Relaxed structures from a DFT study of interstitial H near the interface of amorphous Al2O3 on amorphous InGa3Zn2O8

They can include metastable forms and reference structures, such as a clean host or a free molecule. Learned potentials proposed many of the starting structures, and made any amorphous part.

A periodic cell (Al52Ga30HIn10O158Zn20, charge -1), relaxed in r2SCAN:
271
Lattice="11 0 0 0 11 0 0 0 25.3497" pbc="T T T"
Ga 8.361 3.922 0.22
O 7.876 9.383 0.196
O 0.288 9.903 0.265
In 2.499 3.9 0.445
Zn 7.596 0.346 0.723
Zn 3.607 0.671 0.691
O 5.583 7.182 0.666
Ga 9.587 9.092 0.921
Ga 5.53 5.228 0.955
Ga 3.441 7.345 0.994
O 3.675 5.469 1.144
O 8.952 5.483 1.118
O 5.779 3.196 1.194
O 1.518 7.729 1.183
In 10.993 6.19 1.264
O 8.979 2.83 1.582
O 2.989 2.281 1.667
Zn 10.919 2.849 1.71
O 3.296 10.076 1.7
O 0.356 0.969 1.766
Zn 1.436 9.716 1.903
O 8.989 10.563 2.106
O 6.269 0.352 2.158
O 0.81 4.444 2.293
O 9.864 7.803 2.317
Ga 6.033 2.096 2.609
Zn 8.295 6.409 2.737
O 6.008 5.514 2.779
O 3.939 7.809 2.768
O 7.244 8.015 3.02
Ga 10.273 0.367 3.184
Zn 8.721 3.665 3.274
Ga 5.629 7.287 3.337
Ga 3.854 9.845 3.429
Ga 2.821 2.005 3.453
In 7.29 10.021 3.462
O 0.38 9.823 3.598
O 0.946 6.708 3.81
O 4.643 2.533 3.851
O 7.288 2.464 3.904
Zn 4.78 4.573 3.898
Ga 10.707 8.061 3.959
O 2.862 0.325 4.101
Ga 1.272 4.802 4.057
O 10.003 1.911 4.235
O 8.734 5.261 4.266
Zn 2.786 7.13 4.3
O 5.423 9.752 4.374
O 1.753 2.948 4.565
O 3.107 5.219 4.653
O 8.717 10.704 4.872
O 2.966 8.895 5.024
Zn 1.614 10.323 5.126
Ga 8.309 1.543 5.187
O 5.2 7.211 5.158
Ga 5.468 2.443 5.563
O 5.902 4.25 5.598
O 10.066 8.003 5.649
Zn 10.699 2.924 5.848
O 0.521 4.72 5.799
Ga 4.643 8.845 5.961
O 6.646 1.121 6.05
In 7.831 5.008 6.174
Zn 4.832 5.841 6.4
O 8.739 2.894 6.472
In 2.438 3.881 6.529
Zn 10.767 6.331 6.612
O 4.021 2.413 6.725
In 9.146 9.594 6.68
O 0.605 10.293 6.719
O 4.555 10.442 6.986
O 7.104 9.153 7.172
O 0.943 2.475 7.414
Ga 6.346 10.815 7.36
O 9.199 5.749 7.488
O 1.33 7.043 7.544
O 6.353 5.978 7.636
Zn 1.575 0.644 7.676
O 3.672 5.081 7.745
O 4.25 8.032 7.75
Ga 0.872 8.755 7.815
O 8.816 0.276 8.051
Ga 4.438 1.903 8.439
In 8.031 2.259 8.461
O 10.127 8.927 8.531
O 6.128 1.166 8.674
Zn 2.944 6.718 8.674
In 6.222 7.809 8.743
Ga 3.887 9.763 8.659
O 3.136 0.715 8.889
Ga 5.465 4.818 8.94
O 2.082 9.435 8.976
Ga 0.365 2.73 9.189
O 7.136 4.008 9.212
Zn 8.777 5.173 9.254
O 9.654 3.251 9.521
O 5.497 9.668 9.637
O 0.231 0.881 9.738
O 4.515 3.269 9.669
Ga 9.583 10.906 9.75
O 1.627 3.951 9.796
O 4.889 6.302 9.936
O 7.818 7.278 9.978
Ga 9.535 7.918 9.955
Zn 1.871 10.998 10.324
O 10.134 6.252 10.391
Zn 6.319 0.217 10.522
O 8.207 0.988 10.578
O 2.319 6.919 10.733
Ga 3.078 3.322 10.794
O 9.785 9.476 11.044
In 0.832 5.429 11.143
O 2.984 9.848 11.37
O 2.443 1.757 11.553
In 9.14 2.613 11.595
Zn 7.761 6.33 11.729
Ga 4.284 6.448 11.689
O 5.324 1.034 12.021
O 10.99 3.556 11.996
O 3.529 4.663 12.024
Ga 2.188 8.356 11.964
O 8.144 4.462 12.181
O 5.986 6.92 12.398
Zn 3.643 0.241 12.504
H 5.941 4.044 12.542
Ga 1.052 1.558 12.807
O 10.251 1.159 12.9
Ga 9.815 9.088 12.875
O 8.447 7.825 13.016
O 0.615 8.335 13.037
O 3.459 7.508 13.057
O 0.747 5.645 13.307
Ga 6.221 1.773 13.38
O 5.846 3.687 13.442
O 1.939 0.084 13.539
Ga 6.674 8.268 13.506
O 7.989 2.209 13.74
Al 0.146 4.067 13.691
Zn 3.823 4.114 13.787
O 6.561 10.077 13.8
Al 7.998 4.084 13.884
O 1.361 2.855 14.079
Al 0.739 7.063 14.299
O 9.714 10.022 14.469
Ga 9.476 0.942 14.639
O 9.65 4.079 14.619
O 7.506 5.551 14.801
Al 3.745 7.513 14.857
O 4.193 5.694 15.029
O 5.54 1.409 15.109
O 5.78 7.609 15.097
O 3.39 9.318 15.136
Al 2.029 10.488 15.164
O 10.353 7.281 15.334
Al 6.493 10.863 15.348
O 2.096 6.824 15.352
O 3.302 3.436 15.563
Al 5.876 5.788 15.609
Al 8.791 6.501 15.722
O 8.089 0.386 15.937
O 10.595 1.923 15.923
Al 1.494 2.515 15.869
Al 2.556 5.162 15.944
Al 9.981 8.993 15.967
O 2.344 0.966 16.07
O 0.891 4.289 16.138
O 8.293 8.208 16.111
O 0.707 9.67 16.065
Al 4.806 2.69 16.197
Al 9.928 3.605 16.424
O 5.882 4.096 16.404
O 5.772 9.812 16.53
Al 6.615 8.208 16.744
Al 4.107 9.376 16.77
O 8.187 2.887 16.949
O 9.055 5.2 16.929
O 4.126 7.66 17.041
O 6.724 6.352 17.168
Al 7.387 4.43 17.342
Al 8.055 1.234 17.501
O 4.396 1.947 17.691
O 2.724 5.321 17.677
O 2.954 10.208 17.683
O 1.64 2.544 17.833
Al 1.204 9.631 17.797
Al 2.763 1.03 17.956
O 10.27 9.12 18.119
O 10.398 3.476 18.242
Al 2.961 7.003 18.189
O 6.625 0.619 18.333
Al 1.268 4.354 18.287
O 1.489 7.966 18.252
O 9.454 0.832 18.502
O 6.922 8.529 18.468
O 0.973 0.214 18.611
Al 0.016 1.817 18.575
O 0.201 5.75 18.574
Al 7.331 6.829 18.939
Al 9.554 5.068 18.973
Al 10.837 7.442 18.97
O 7.595 4.781 19.071
O 9.075 6.873 19.101
Al 5.23 1.548 19.238
Al 6.467 10.055 19.403
Al 9.555 10.26 19.357
O 4.806 9.353 19.646
O 3.49 0.933 19.697
O 3.549 6.826 19.818
O 6.066 2.903 20.135
O 1.944 4.269 20.064
O 6.04 6.434 20.089
O 8.06 10.083 20.224
O 0.552 1.9 20.286
Al 1.074 0.155 20.503
Al 6.224 4.692 20.53
O 5.817 0.454 20.629
O 2.178 9.738 20.586
O 9.876 4.709 20.689
O 0.278 7.492 20.687
Al 4.999 7.833 20.653
Al 3.858 10.449 20.697
Al 3.02 5.493 20.823
O 10.527 10.331 20.793
Al 1.393 3.054 21.249
O 4.447 4.582 21.365
Al 6.668 1.805 21.498
Al 1.819 8.155 21.547
Al 0.14 5.827 21.562
O 6.358 8.598 21.582
O 1.903 6.262 21.946
O 3.687 8.256 21.892
Al 7.708 9.584 21.897
O 8.345 2.353 21.965
O 7.269 4.884 22.025
Al 8.952 4.219 22.149
O 1.108 0.394 22.293
O 2.766 2.456 22.252
O 0.512 4.005 22.407
O 4.006 10.946 22.486
Al 10.716 10.181 22.615
Al 4.21 3.399 22.666
O 9.188 9.061 22.727
O 7.195 0.122 22.839
O 5.705 2.468 22.839
O 9.857 6.037 22.777
O 0.905 8.828 23.04
Al 2.575 0.837 23.06
O 5.073 6.397 23.345
Al 6.645 5.778 23.437
Al 8.543 1.39 23.471
Al 4.294 7.919 23.487
Al 5.466 10.819 23.531
Al 9.321 7.477 23.563
O 10.031 0.487 23.878
O 9.322 3.75 23.93
O 7.645 7.121 24.035
Al 0.087 3.974 24.084
O 5.47 9.153 24.13
O 4.096 3.503 24.421
O 2.962 8.018 24.628
O 2.162 0.566 24.71
Al 5.754 2.609 24.768
O 6.687 4.588 24.811
Al 1.134 8.391 24.788
O 5.16 0.882 24.892
O 7.574 1.925 24.86
O 0.965 5.182 24.994
O 10.345 7.709 24.99
O 0.558 2.6 25.087
Al 6.657 8.212 25.072
Al 0.454 0.757 25.249

A periodic cell (Al52Ga30HIn10O158Zn20, charge +1), relaxed in HSE06:
271
Lattice="11 0 0 0 11 0 0 0 25.3497" pbc="T T T"
Ga 8.365 3.911 0.206
O 7.858 9.359 0.226
O 0.274 9.9 0.28
In 2.539 3.897 0.389
Zn 7.509 0.298 0.678
Zn 3.585 0.678 0.663
O 5.614 7.196 0.718
Ga 5.545 5.242 0.94
Ga 9.58 9.085 0.916
Ga 3.44 7.332 0.984
O 3.688 5.463 1.126
O 8.944 5.471 1.126
O 5.792 3.185 1.196
In 10.968 6.187 1.205
O 1.511 7.712 1.176
O 8.989 2.835 1.584
Zn 10.942 2.887 1.642
O 0.345 0.997 1.744
O 2.965 2.306 1.667
O 3.277 10.127 1.754
Zn 1.435 9.686 1.886
O 8.98 10.536 2.143
O 6.283 0.358 2.194
O 0.72 4.499 2.347
O 9.875 7.791 2.316
Ga 6.042 2.099 2.612
Zn 8.299 6.412 2.725
O 5.983 5.512 2.786
O 3.928 7.813 2.764
Ga 10.283 0.388 3.129
O 7.254 7.99 3.116
Zn 8.689 3.652 3.249
Ga 5.614 7.289 3.32
Ga 2.81 2.021 3.447
Ga 3.849 9.892 3.46
In 7.29 10.002 3.453
O 0.368 9.841 3.595
O 4.642 2.546 3.853
Zn 4.748 4.576 3.881
O 0.95 6.748 3.93
O 7.268 2.454 3.955
Ga 10.698 8.085 3.951
Ga 1.244 4.842 4.074
O 2.865 0.368 4.151
O 9.983 1.83 4.307
O 8.721 5.229 4.261
Zn 2.803 7.154 4.307
O 5.424 9.76 4.378
O 1.746 2.971 4.567
O 3.099 5.22 4.692
O 2.974 8.928 5.037
O 8.607 10.668 4.953
Zn 1.595 10.33 5.113
Ga 8.282 1.506 5.224
O 5.173 7.224 5.167
Ga 5.48 2.449 5.546
O 5.898 4.265 5.606
O 10.021 8.022 5.634
Zn 10.719 2.895 5.837
O 0.505 4.703 5.823
Ga 4.647 8.869 5.958
O 6.63 1.149 6.13
In 7.815 4.96 6.115
Zn 4.816 5.855 6.408
O 8.714 2.868 6.534
In 2.432 3.888 6.502
Zn 10.729 6.344 6.568
O 4.052 2.493 6.738
In 9.092 9.56 6.69
O 0.57 10.317 6.699
O 4.564 10.456 6.991
O 7.082 9.149 7.224
O 0.96 2.491 7.442
O 9.13 5.732 7.428
Ga 6.331 10.817 7.437
O 1.27 7.087 7.513
O 6.288 5.88 7.732
Zn 1.507 0.62 7.755
O 3.59 5.138 7.753
O 4.248 8.047 7.785
Ga 0.834 8.79 7.789
O 8.81 0.243 8.076
Ga 4.437 1.936 8.432
In 8.09 2.213 8.504
O 10.099 8.923 8.52
Ga 3.879 9.79 8.648
O 6.154 1.26 8.699
Zn 2.821 6.77 8.723
In 6.186 7.806 8.769
O 3.16 0.745 8.87
O 2.057 9.528 8.898
Ga 5.241 4.9 8.964
Ga 0.366 2.76 9.208
Zn 8.865 5.224 9.226
O 9.643 3.277 9.502
O 7.079 4.069 9.45
O 5.543 9.763 9.558
O 0.253 0.887 9.675
O 4.457 3.314 9.655
Ga 9.613 10.919 9.758
O 1.591 3.959 9.873
O 4.805 6.372 9.999
O 7.797 7.29 9.951
Ga 9.499 7.953 9.967
Zn 1.947 0.058 10.352
H 7.12 3.942 10.419
O 10.088 6.282 10.393
O 8.254 1.054 10.535
Zn 6.319 0.276 10.565
O 2.087 6.933 10.657
Ga 3.053 3.339 10.861
O 9.77 9.506 11.024
In 0.736 5.416 11.233
O 3.008 9.792 11.316
O 2.441 1.727 11.514
In 9.214 2.557 11.734
Zn 7.841 6.332 11.768
Ga 4.42 6.388 11.808
Ga 2.197 8.3 11.922
O 3.575 4.661 12.049
O 5.343 1.02 12.066
O 10.961 3.589 12.083
O 8.099 4.402 12.069
O 6.077 6.924 12.418
Zn 3.728 0.102 12.542
O 10.334 1.035 12.836
Ga 1.117 1.476 12.838
Ga 9.862 9.112 12.881
O 3.491 7.487 13.009
O 8.5 7.852 12.963
O 0.629 8.334 13.006
O 0.691 5.655 13.32
Ga 6.207 1.831 13.436
O 2.029 0.013 13.527
O 8.054 2.083 13.605
Ga 6.744 8.246 13.567
O 6.004 3.641 13.687
Zn 4.133 4.125 13.787
Al 7.822 4.083 13.813
O 6.566 10.04 13.801
Al 0.173 4.068 13.869
O 1.392 2.781 14.027
Al 0.732 7.075 14.3
O 9.722 10.021 14.468
Ga 9.461 0.932 14.605
O 9.528 4.021 14.568
O 7.51 5.609 14.77
Al 3.768 7.508 14.86
O 4.224 5.707 15.017
O 5.532 1.35 15.134
O 5.794 7.611 15.11
O 3.437 9.306 15.121
Al 2.072 10.463 15.18
O 2.118 6.824 15.298
O 10.35 7.285 15.335
Al 6.495 10.833 15.346
O 3.327 3.436 15.519
Al 5.899 5.789 15.628
Al 8.788 6.494 15.728
Al 1.518 2.521 15.814
O 0.848 4.301 15.825
O 8.084 0.383 15.92
O 10.573 1.919 15.864
Al 2.555 5.138 15.857
O 2.335 0.966 16.048
Al 9.992 8.991 15.975
O 0.728 9.647 16.039
O 8.302 8.215 16.094
Al 4.83 2.701 16.179
Al 9.852 3.568 16.371
O 5.868 4.127 16.478
O 5.79 9.79 16.547
Al 6.644 8.206 16.758
Al 4.127 9.348 16.775
O 9.051 5.182 16.917
O 8.165 2.876 16.958
O 4.104 7.631 17.017
O 6.757 6.366 17.173
Al 7.386 4.426 17.363
Al 8.048 1.218 17.487
O 2.643 5.296 17.601
O 2.954 10.206 17.636
O 4.398 1.95 17.671
O 1.634 2.585 17.759
Al 1.211 9.628 17.773
Al 2.771 1.036 17.914
Al 2.93 6.966 18.148
O 10.275 9.128 18.088
O 10.419 3.485 18.183
O 1.483 7.964 18.24
O 6.628 0.617 18.34
Al 1.285 4.339 18.361
O 9.464 0.832 18.471
Al 0.022 1.818 18.525
O 6.935 8.522 18.484
O 0.991 0.226 18.572
O 0.22 5.736 18.598
Al 7.347 6.823 18.943
Al 9.563 5.065 18.952
Al 10.844 7.441 18.959
O 7.607 4.786 19.083
O 9.093 6.867 19.074
Al 5.229 1.552 19.216
Al 9.56 10.267 19.332
Al 6.47 10.053 19.404
O 4.799 9.359 19.618
O 3.486 0.939 19.666
O 3.554 6.791 19.767
O 6.057 2.907 20.136
O 1.986 4.249 20.074
O 6.053 6.434 20.096
O 0.577 1.911 20.235
O 8.069 10.103 20.213
Al 1.087 0.163 20.466
Al 6.234 4.695 20.53
O 5.8 0.457 20.625
Al 4.997 7.837 20.611
O 2.194 9.748 20.587
O 9.878 4.705 20.675
O 0.275 7.503 20.678
Al 3.872 10.471 20.668
Al 3.038 5.5 20.827
O 10.543 10.332 20.758
Al 1.405 3.034 21.244
O 4.461 4.599 21.397
Al 6.667 1.809 21.48
Al 0.136 5.831 21.533
Al 1.817 8.156 21.526
O 6.344 8.625 21.551
O 1.891 6.259 21.922
O 3.686 8.202 21.868
Al 7.709 9.587 21.874
O 8.342 2.349 21.965
O 7.274 4.878 22.032
Al 8.959 4.213 22.137
O 1.095 0.415 22.262
O 2.775 2.445 22.254
O 0.511 3.988 22.388
O 4.001 10.931 22.477
Al 10.72 10.184 22.576
Al 4.225 3.376 22.653
O 9.191 9.063 22.704
O 7.202 0.11 22.837
O 5.71 2.438 22.843
O 9.875 6.033 22.769
Al 2.567 0.817 23.035
O 0.909 8.839 23.032
Al 6.656 5.773 23.436
O 5.092 6.413 23.433
Al 8.536 1.372 23.456
Al 9.332 7.48 23.533
Al 4.29 7.926 23.471
Al 5.468 10.817 23.504
O 10.032 0.479 23.867
O 9.328 3.758 23.93
O 7.661 7.12 24.02
Al 0.091 3.964 24.057
O 5.47 9.153 24.119
O 4.117 3.479 24.412
O 2.968 8.034 24.636
O 2.15 0.548 24.688
Al 5.768 2.588 24.762
O 6.696 4.59 24.824
Al 1.133 8.401 24.773
O 5.183 0.855 24.904
O 7.585 1.913 24.859
O 0.976 5.143 25.004
O 10.344 7.712 24.978
Al 6.649 8.192 25.042
O 0.567 2.593 25.064
Al 0.441 0.752 25.216

A periodic cell (Al52Ga30HIn10O158Zn20, net moment 1 μB), relaxed in HSE06:
271
Lattice="11 0 0 0 11 0 0 0 25.3497" pbc="T T T"
Ga 8.37 3.936 0.212
O 7.861 9.361 0.221
O 0.277 9.899 0.269
In 2.531 3.897 0.387
Zn 7.52 0.303 0.688
Zn 3.587 0.69 0.666
O 5.614 7.19 0.709
Ga 5.541 5.239 0.94
Ga 9.58 9.086 0.92
Ga 3.434 7.329 0.979
O 3.683 5.463 1.114
O 8.938 5.492 1.141
O 5.781 3.187 1.19
In 10.968 6.19 1.229
O 1.507 7.713 1.174
O 8.984 2.862 1.591
Zn 10.934 2.885 1.645
O 0.338 0.996 1.723
O 2.963 2.313 1.669
O 3.276 10.136 1.746
Zn 1.436 9.693 1.879
O 8.975 10.542 2.137
O 6.278 0.36 2.192
O 0.721 4.492 2.348
O 9.872 7.801 2.325
Ga 6.045 2.106 2.61
O 3.925 7.823 2.743
O 5.984 5.517 2.778
Zn 8.299 6.422 2.762
Ga 10.285 0.392 3.12
O 7.242 8.008 3.102
Zn 8.684 3.685 3.264
Ga 5.607 7.295 3.304
Ga 2.821 2.034 3.453
Ga 3.845 9.898 3.455
In 7.283 10.014 3.466
O 0.371 9.849 3.585
O 7.282 2.459 3.931
O 4.651 2.553 3.854
Zn 4.768 4.589 3.901
O 0.946 6.745 3.9
Ga 10.706 8.093 3.958
O 2.864 0.375 4.141
Ga 1.254 4.836 4.077
O 10.007 1.834 4.28
O 8.692 5.248 4.299
Zn 2.803 7.149 4.288
O 5.414 9.767 4.385
O 1.756 2.97 4.575
O 3.097 5.221 4.662
O 2.951 8.931 5.007
O 8.609 10.68 4.951
O 5.126 7.225 5.134
Zn 1.591 10.349 5.112
Ga 8.303 1.527 5.201
Ga 5.472 2.469 5.56
O 5.902 4.272 5.617
O 10.03 8.038 5.636
O 0.52 4.71 5.822
Zn 10.704 2.915 5.858
Ga 4.605 8.855 5.955
O 6.639 1.174 6.111
In 7.808 4.984 6.198
Zn 4.806 5.873 6.412
O 8.753 2.865 6.489
In 2.436 3.878 6.516
Zn 10.746 6.351 6.585
O 4.045 2.458 6.74
In 9.113 9.587 6.702
O 0.591 10.311 6.707
O 4.534 10.447 6.979
O 7.095 9.19 7.234
Ga 6.302 10.83 7.364
O 0.96 2.49 7.45
O 9.181 5.736 7.462
O 1.312 7.083 7.496
O 3.622 5.104 7.732
O 6.309 6.021 7.652
Zn 1.505 0.622 7.772
O 4.221 8.053 7.767
Ga 0.857 8.777 7.799
O 8.873 0.276 8.077
Ga 4.445 1.933 8.449
In 8.044 2.222 8.473
O 10.111 8.887 8.492
O 6.126 1.171 8.693
Zn 2.875 6.716 8.697
Ga 3.867 9.789 8.654
In 6.178 7.833 8.773
O 3.155 0.745 8.886
Ga 5.451 4.846 8.943
O 2.05 9.529 8.928
O 7.122 3.995 9.06
Ga 0.371 2.756 9.221
Zn 8.781 5.134 9.23
O 9.647 3.223 9.525
O 5.475 9.701 9.626
O 0.27 0.886 9.701
O 4.49 3.313 9.652
O 1.609 3.977 9.836
Ga 9.613 10.94 9.777
Ga 9.496 7.928 9.931
O 4.863 6.31 9.964
O 7.78 7.329 9.973
Zn 1.942 0.061 10.372
O 10.06 6.249 10.363
Zn 6.31 0.237 10.555
O 8.23 1.006 10.557
O 2.1 6.942 10.631
Ga 3.083 3.38 10.826
O 9.803 9.488 11.001
In 0.739 5.431 11.172
O 2.985 9.82 11.366
O 2.436 1.784 11.523
In 9.144 2.586 11.668
Zn 7.86 6.317 11.746
Ga 4.461 6.376 11.771
Ga 2.21 8.291 11.913
O 10.983 3.546 11.995
O 3.557 4.699 12.039
O 5.361 1 12.074
O 8.232 4.458 12.152
O 6.098 6.912 12.415
Zn 3.713 0.142 12.562
O 10.315 1.101 12.84
Ga 1.093 1.564 12.834
Ga 9.87 9.107 12.855
O 3.515 7.475 12.981
O 8.516 7.849 12.965
O 0.644 8.329 13.009
H 3.666 2.361 13.301
O 0.624 5.652 13.288
Ga 6.198 1.873 13.424
O 1.996 0.093 13.535
O 8.047 2.109 13.618
Ga 6.76 8.239 13.553
O 6.028 3.686 13.682
Al 0.074 4.059 13.712
Zn 4.124 4.096 13.77
Al 7.849 4.093 13.838
O 6.582 10.029 13.798
O 1.311 2.864 14.085
Al 0.717 7.058 14.287
O 9.734 10.031 14.439
Ga 9.462 0.951 14.592
O 9.562 4.026 14.607
O 7.53 5.61 14.797
Al 3.767 7.492 14.823
O 4.232 5.689 15.001
O 5.55 1.366 15.134
O 5.792 7.606 15.095
O 3.4 9.302 15.087
Al 2.043 10.483 15.164
O 2.118 6.784 15.261
O 10.354 7.287 15.342
Al 6.508 10.842 15.328
O 3.317 3.435 15.553
Al 5.905 5.782 15.618
Al 8.791 6.501 15.753
O 8.099 0.376 15.917
O 10.573 1.909 15.893
Al 1.488 2.522 15.861
Al 2.582 5.131 15.893
Al 9.985 9.004 15.947
O 0.714 9.661 16.041
O 2.331 0.969 16.053
O 0.884 4.287 16.112
O 8.3 8.227 16.092
Al 4.832 2.698 16.187
Al 9.889 3.574 16.402
O 5.869 4.125 16.483
O 5.778 9.801 16.52
Al 6.629 8.212 16.741
Al 4.112 9.359 16.729
O 9.056 5.183 16.937
O 8.172 2.874 16.957
O 4.108 7.648 17
O 6.758 6.373 17.168
Al 7.392 4.42 17.362
Al 8.063 1.216 17.483
O 2.71 5.322 17.63
O 2.956 10.201 17.631
O 4.402 1.941 17.675
O 1.636 2.537 17.812
Al 1.206 9.626 17.774
Al 2.773 1.027 17.927
O 10.279 9.12 18.102
O 10.4 3.467 18.223
Al 1.261 4.352 18.241
Al 2.956 6.99 18.158
O 1.491 7.964 18.234
O 6.636 0.615 18.332
O 9.463 0.821 18.487
O 6.927 8.532 18.466
O 0.986 0.204 18.599
Al 0.025 1.811 18.56
O 0.208 5.744 18.575
Al 7.342 6.833 18.932
Al 9.562 5.066 18.956
Al 10.844 7.44 18.952
O 7.599 4.787 19.082
O 9.086 6.871 19.082
Al 5.236 1.547 19.218
Al 9.561 10.253 19.341
Al 6.476 10.061 19.389
O 4.818 9.359 19.646
O 3.502 0.924 19.672
O 3.561 6.818 19.784
O 1.957 4.263 20.035
O 6.058 2.912 20.131
O 6.055 6.443 20.093
O 8.065 10.074 20.216
O 0.565 1.889 20.271
Al 1.079 0.146 20.484
Al 6.235 4.701 20.52
O 5.827 0.465 20.625
Al 5.003 7.837 20.635
O 2.192 9.737 20.59
O 9.871 4.711 20.68
O 0.28 7.496 20.671
Al 3.867 10.458 20.678
Al 3.025 5.491 20.792
O 10.533 10.322 20.776
Al 1.402 3.056 21.218
O 4.452 4.598 21.375
Al 6.669 1.823 21.478
Al 0.141 5.827 21.527
Al 1.822 8.145 21.527
O 6.345 8.598 21.599
O 1.9 6.253 21.913
O 3.686 8.219 21.882
Al 7.705 9.577 21.882
O 8.341 2.351 21.975
O 7.271 4.881 22.029
Al 8.957 4.221 22.142
O 2.769 2.45 22.237
O 1.102 0.383 22.28
O 0.516 3.996 22.385
O 4.007 10.94 22.477
Al 4.218 3.384 22.642
Al 10.718 10.17 22.589
O 9.188 9.059 22.716
O 7.203 0.101 22.847
O 5.709 2.451 22.838
O 9.882 6.038 22.769
Al 2.57 0.828 23.033
O 0.901 8.815 23.033
Al 6.652 5.774 23.435
O 5.086 6.407 23.425
Al 8.528 1.361 23.458
Al 9.332 7.476 23.54
Al 4.293 7.925 23.478
Al 5.469 10.815 23.51
O 10.03 0.479 23.868
O 9.326 3.779 23.935
O 7.66 7.114 24.026
Al 0.091 3.979 24.053
O 5.464 9.155 24.136
O 4.109 3.482 24.402
O 2.964 8.03 24.635
O 2.156 0.566 24.688
Al 5.767 2.594 24.757
O 6.695 4.59 24.822
Al 1.128 8.391 24.775
O 5.179 0.863 24.899
O 7.584 1.911 24.86
O 0.97 5.155 25.01
O 10.338 7.709 24.987
Al 6.652 8.192 25.047
O 0.565 2.603 25.057
Al 0.442 0.758 25.207
